Relaxed structures: P63/mmc Ru(0001) on Pm-3m TbHg(111)

4 cells of Ru(0001) on 1 of TbHg(111), with [1-210] along [10-1]; the film is strained by −3.2% and −3.2% in the plane and +1.6% along its normal. The learned potential PET-MAD placed the film on the substrate, for up to three pairs of terminations. DFT then relaxed up to 6 Å on each side of the interface, with the rest of the substrate held and the rest of the film rigid, and the same atoms of each slab alone.

The interface (6 Hg, 24 Ru and 6 Tb atoms), relaxed in r2SCAN+rVV10:
36
Lattice="5.225 0 0 -2.6125 4.525 0 0 0 38.4" pbc="T T F"
Hg -0.002 3.019 7.189
Tb 2.613 1.506 8.09
Hg 5.222 0 9.013
Tb -0.003 3.013 10.193
Hg 2.609 1.511 11.26
Tb 0 0 12.295
Hg 0 3.017 13.361
Tb 2.627 1.503 14.663
Hg -2.593 4.517 15.227
Tb 0.01 3.018 16.747
Hg 2.619 1.513 17.983
Tb 0.006 0.006 18.216
Ru 0.005 3.026 19.73
Ru 1.336 0.769 20.494
Ru 3.907 0.774 20.489
Ru 2.625 3.001 20.493
Ru 0.002 0.011 22.55
Ru -1.279 2.283 22.626
Ru 1.298 2.28 22.625
Ru 0.007 4.509 22.626
Ru 0.008 3.024 24.734
Ru 1.315 0.759 24.769
Ru 3.925 0.763 24.761
Ru 2.623 3.025 24.769
Ru 0.004 0.01 26.929
Ru 2.617 0.01 26.929
Ru -1.302 2.272 26.929
Ru 1.31 2.272 26.929
Ru 1.31 0.765 29.102
Ru 3.922 0.765 29.102
Ru 0.004 3.028 29.102
Ru 2.616 3.028 29.102
Ru 0.005 0.011 31.199
Ru 2.618 0.011 31.199
Ru -1.301 2.273 31.199
Ru 1.312 2.273 31.199

The slab of Pm-3m TbHg(111) alone (6 Hg and 6 Tb atoms), relaxed in r2SCAN+rVV10:
12
Lattice="5.225 0 0 -2.6125 4.525 0 0 0 25.6" pbc="T T F"
Hg -0.002 3.019 7.091
Tb 2.613 1.506 7.992
Hg 5.222 0 8.915
Tb -0.003 3.013 10.095
Hg 2.609 1.511 11.162
Tb 0 0 12.197
Hg 0 3.017 13.263
Tb 2.633 1.497 14.341
Hg -2.583 4.509 15.35
Tb 0.021 3.007 16.442
Hg 2.604 1.518 17.674
Tb 0.003 0.003 18.381

The strained slab of P63/mmc Ru(0001) alone (24 Ru atoms), relaxed in r2SCAN+rVV10:
24
Lattice="5.225 0 0 -2.6125 4.525 0 0 0 24" pbc="T T F"
Ru 1.312 0.766 6.656
Ru 3.925 0.766 6.656
Ru 0.006 3.028 6.656
Ru 2.619 3.028 6.656
Ru 0.007 0.011 8.746
Ru 2.619 0.011 8.746
Ru -1.299 2.273 8.746
Ru 1.313 2.273 8.746
Ru 1.315 0.764 10.9
Ru 3.928 0.764 10.9
Ru 0.009 3.026 10.9
Ru 2.622 3.026 10.9
Ru 0.006 0.011 13.076
Ru 2.618 0.011 13.076
Ru -1.3 2.274 13.076
Ru 1.312 2.274 13.076
Ru 1.312 0.767 15.249
Ru 3.924 0.767 15.249
Ru 0.005 3.03 15.249
Ru 2.618 3.03 15.249
Ru 0.007 0.013 17.346
Ru 2.62 0.013 17.346
Ru -1.299 2.275 17.346
Ru 1.313 2.275 17.346

The interface (6 Hg, 24 Ru and 6 Tb atoms), relaxed in r2SCAN+rVV10:
36
Lattice="5.225 0 0 -2.6125 4.525 0 0 0 38.4" pbc="T T F"
Tb 2.605 4.518 7.072
Hg -0.005 3.011 7.755
Tb 2.607 1.498 9.052
Hg 2.608 4.523 10.129
Tb 0 3.013 11.257
Hg 2.612 1.508 12.298
Tb 0 0 13.364
Hg 0.009 3.015 14.461
Tb 2.623 1.507 15.395
Hg 0.011 0.001 16.553
Tb 0.021 3.017 18
Hg 2.636 1.509 18.322
Ru 0.03 0.003 20.628
Ru -1.265 2.279 20.649
Ru 1.316 2.277 20.649
Ru 0.024 4.51 20.649
Ru 0.03 1.513 22.745
Ru -1.276 3.774 22.745
Ru 1.335 3.773 22.746
Ru 2.641 1.512 22.805
Ru 0.033 0.001 24.93
Ru -1.269 2.266 24.907
Ru 1.334 2.267 24.904
Ru 0.033 4.522 24.907
Ru 0.025 1.514 27.095
Ru 2.638 1.514 27.095
Ru -1.281 3.776 27.095
Ru 1.332 3.776 27.095
Ru 0.025 0.007 29.268
Ru 2.637 0.007 29.268
Ru -1.282 2.27 29.268
Ru 1.331 2.27 29.268
Ru 0.027 1.515 31.365
Ru 2.639 1.515 31.365
Ru -1.28 3.778 31.365
Ru 1.333 3.778 31.365

The slab of Pm-3m TbHg(111) alone (6 Hg and 6 Tb atoms), relaxed in r2SCAN+rVV10:
12
Lattice="5.225 0 0 -2.6125 4.525 0 0 0 25.6" pbc="T T F"
Tb 2.605 4.518 7.096
Hg -0.005 3.011 7.78
Tb 2.607 1.498 9.076
Hg 2.608 4.523 10.153
Tb 0 3.013 11.281
Hg 2.612 1.508 12.322
Tb 0 0 13.388
Hg -0.006 3.022 14.436
Tb 2.619 1.51 15.493
Hg -0.001 0.016 16.661
Tb 0.004 3.029 17.605
Hg 2.616 1.524 18.452
